Relaxed structures: P63/mmc C(0001) on Fm-3m K2O(111)

13 cells of C(0001) on 4 of K2O(111), with [2-750] along [10-1]; the film is strained by +1.1% and +1.1% in the plane and +0.3% along its normal. The learned potential PET-MAD placed the film on the substrate, for up to three pairs of terminations. DFT then relaxed up to 6 Å on each side of the interface, with the rest of the substrate held and the rest of the film rigid, and the same atoms of each slab alone.

The interface (C104K40O20), relaxed in r2SCAN+rVV10:
164
Lattice="8.9541 0 0 -4.477 7.7545 0 0 0 43.2" pbc="T T F"
K 2.24 1.284 6.548
K 6.717 1.284 6.548
K 0.002 5.161 6.548
K 4.479 5.161 6.548
O 0 2.579 7.594
O 4.478 2.579 7.594
O -2.238 6.456 7.594
O 2.239 6.456 7.594
K -2.235 3.873 8.502
K 2.242 3.873 8.502
K -4.474 7.75 8.502
K 0.003 7.75 8.502
K -0.002 2.581 10.326
K 4.475 2.581 10.326
K -2.241 6.459 10.326
K 2.236 6.459 10.326
O -2.236 3.875 11.24
O 2.241 3.875 11.24
O -4.474 7.752 11.24
O 0.003 7.752 11.24
K 2.239 1.292 12.136
K 6.716 1.292 12.136
K 0 5.17 12.136
K 4.477 5.17 12.136
K 0 0 13.964
K 4.477 0 13.964
K -2.239 3.877 13.964
K 2.239 3.877 13.964
O 2.239 1.292 14.878
O 6.716 1.292 14.878
O 0 5.17 14.878
O 4.477 5.17 14.878
K 0 2.585 15.792
K 4.477 2.585 15.792
K -2.239 6.462 15.792
K 2.239 6.462 15.792
K 2.239 1.292 17.619
K 6.716 1.292 17.619
K 0 5.17 17.619
K 4.477 5.17 17.619
O 0.001 2.585 18.506
O 4.477 2.584 18.506
O -2.239 6.461 18.507
O 2.239 6.465 18.506
K 0.001 0.001 19.449
K 6.715 3.874 19.45
K 4.474 0.001 19.45
K 2.241 3.881 19.45
K 0.006 2.585 21.308
K 4.478 2.582 21.317
K -2.243 6.455 21.309
K 2.238 6.477 21.309
O 0.001 0.002 22.116
O -2.237 3.876 22.113
O 2.239 3.882 22.109
O -0.002 7.753 22.116
K 2.236 1.268 23.265
K 6.731 1.319 23.287
K 0.006 5.176 23.25
K 4.452 5.173 23.262
C 3.555 0.038 26.285
C 7.343 0.236 26.286
C 5.966 0.631 26.289
C 0.802 0.835 26.288
C -0.575 1.228 26.284
C 3.212 1.431 26.293
C 1.836 1.83 26.297
C 5.622 2.026 26.286
C 4.247 2.424 26.284
C -0.923 2.621 26.282
C 6.655 3.02 26.284
C 1.487 3.222 26.283
C 0.11 3.616 26.286
C 3.897 3.816 26.291
C 2.522 4.214 26.282
C 6.309 4.413 26.29
C 4.933 4.809 26.298
C -0.234 5.01 26.297
C -1.611 5.405 26.285
C 2.176 5.606 26.28
C 0.801 6.004 26.292
C 4.588 6.204 26.29
C 3.212 6.597 26.282
C -1.955 6.8 26.281
C -3.331 7.196 26.278
C 0.453 7.396 26.286
C 7.283 0.299 29.621
C 2.12 0.497 29.621
C 0.74 0.895 29.619
C 4.533 1.092 29.621
C 3.153 1.49 29.621
C 6.94 1.69 29.621
C 5.561 2.089 29.621
C 0.399 2.286 29.62
C -0.981 2.683 29.619
C 2.811 2.881 29.621
C 1.431 3.279 29.62
C 5.223 3.481 29.621
C 3.842 3.876 29.621
C -1.322 4.074 29.621
C 6.253 4.476 29.621
C 1.091 4.671 29.62
C -0.289 5.068 29.62
C 3.502 5.267 29.62
C 2.122 5.666 29.62
C -3.043 5.867 29.622
C 4.531 6.264 29.62
C -0.632 6.458 29.62
C -2.011 6.861 29.619
C 1.777 7.056 29.62
C 0.397 7.455 29.621
C 4.186 7.654 29.622
C 3.631 0.18 32.96
C 7.419 0.379 32.961
C 6.042 0.777 32.96
C 0.876 0.975 32.961
C -0.501 1.373 32.96
C 3.287 1.572 32.961
C 1.909 1.97 32.96
C 5.698 2.168 32.961
C 4.32 2.566 32.96
C -0.846 2.765 32.961
C 6.731 3.163 32.96
C 1.565 3.361 32.961
C 0.187 3.759 32.96
C 3.976 3.958 32.961
C 2.598 4.356 32.96
C -2.568 4.554 32.961
C 5.009 4.952 32.96
C -0.157 5.151 32.961
C -1.535 5.549 32.96
C 2.254 5.747 32.961
C 0.876 6.145 32.96
C 4.664 6.344 32.961
C 3.287 6.742 32.96
C -1.879 6.94 32.961
C -3.256 7.338 32.96
C 0.532 7.537 32.961
C 7.397 0.379 36.463
C 2.231 0.578 36.464
C 0.853 0.976 36.463
C 4.641 1.174 36.464
C 3.264 1.572 36.463
C 7.052 1.771 36.464
C 5.675 2.169 36.463
C 0.509 2.367 36.464
C -0.869 2.765 36.463
C 2.919 2.964 36.464
C 1.542 3.362 36.463
C 5.33 3.56 36.464
C 3.953 3.958 36.463
C -1.213 4.157 36.464
C -2.591 4.555 36.463
C 1.198 4.753 36.464
C -0.18 5.151 36.463
C 3.608 5.35 36.464
C 2.231 5.748 36.463
C -2.935 5.946 36.464
C 4.641 6.344 36.463
C -0.524 6.543 36.464
C -1.902 6.941 36.463
C 1.886 7.139 36.464
C 0.509 7.537 36.463
C 4.297 7.736 36.464

The strained slab of P63/mmc C(0001) alone (C104), relaxed in r2SCAN+rVV10:
104
Lattice="8.9541 0 0 -4.477 7.7545 0 0 0 24" pbc="T T F"
C 3.559 0.072 6.989
C 7.349 0.27 6.992
C 5.968 0.668 6.989
C 0.806 0.866 6.983
C -0.575 1.264 6.987
C 3.215 1.461 6.993
C 1.835 1.863 6.99
C 5.627 2.06 6.987
C 4.244 2.458 6.989
C -0.916 2.654 6.989
C 6.657 3.055 6.987
C 1.494 3.253 6.988
C 0.112 3.65 6.99
C 3.906 3.85 6.988
C 2.524 4.247 6.988
C 6.316 4.446 6.989
C 4.936 4.844 6.984
C -0.226 5.041 6.99
C -1.607 5.44 6.992
C 2.184 5.639 6.988
C 0.803 6.037 6.986
C 4.596 6.235 6.992
C 3.215 6.634 6.992
C -1.948 6.832 6.986
C -3.329 7.23 6.988
C 0.462 7.428 6.987
C 7.273 0.25 10.37
C 2.11 0.447 10.366
C 0.73 0.845 10.368
C 4.52 1.042 10.37
C 3.14 1.443 10.373
C 6.932 1.64 10.364
C 5.551 2.036 10.367
C 0.388 2.235 10.368
C -0.993 2.635 10.369
C 2.799 2.833 10.37
C 1.418 3.23 10.373
C 5.21 3.428 10.37
C 3.83 3.826 10.366
C -1.333 4.027 10.37
C 6.24 4.425 10.373
C 1.077 4.623 10.364
C -0.303 5.021 10.372
C 3.488 5.217 10.368
C 2.107 5.618 10.368
C -3.055 5.816 10.371
C 4.518 6.213 10.37
C -0.645 6.41 10.364
C -2.025 6.81 10.367
C 1.768 7.009 10.371
C 0.387 7.405 10.373
C 4.176 7.604 10.368
C 3.578 0.085 13.743
C 7.366 0.284 13.743
C 5.989 0.681 13.743
C 0.823 0.88 13.743
C -0.555 1.278 13.743
C 3.234 1.477 13.743
C 1.856 1.875 13.743
C 5.644 2.073 13.743
C 4.267 2.471 13.743
C -0.899 2.67 13.743
C 6.678 3.067 13.743
C 1.512 3.266 13.743
C 0.134 3.664 13.743
C 3.922 3.863 13.743
C 2.545 4.261 13.743
C 6.333 4.459 13.743
C 4.956 4.857 13.743
C -0.21 5.056 13.743
C -1.588 5.454 13.743
C 2.2 5.652 13.743
C 0.823 6.05 13.743
C 4.611 6.249 13.743
C 3.234 6.646 13.743
C -1.932 6.845 13.743
C -3.31 7.243 13.743
C 0.479 7.442 13.743
C 7.343 0.284 17.246
C 2.178 0.483 17.246
C 0.8 0.881 17.246
C 4.588 1.079 17.246
C 3.211 1.477 17.246
C 6.999 1.676 17.246
C 5.621 2.074 17.246
C 0.456 2.272 17.246
C -0.922 2.67 17.246
C 2.866 2.869 17.246
C 1.489 3.267 17.246
C 5.277 3.465 17.246
C 3.899 3.863 17.246
C -1.266 4.062 17.246
C 6.31 4.46 17.246
C 1.144 4.658 17.246
C -0.233 5.056 17.246
C 3.555 5.255 17.246
C 2.178 5.653 17.246
C -2.988 5.851 17.246
C 4.588 6.249 17.246
C -0.578 6.448 17.246
C -1.955 6.846 17.246
C 1.833 7.044 17.246
C 0.455 7.442 17.246
C 4.244 7.641 17.246
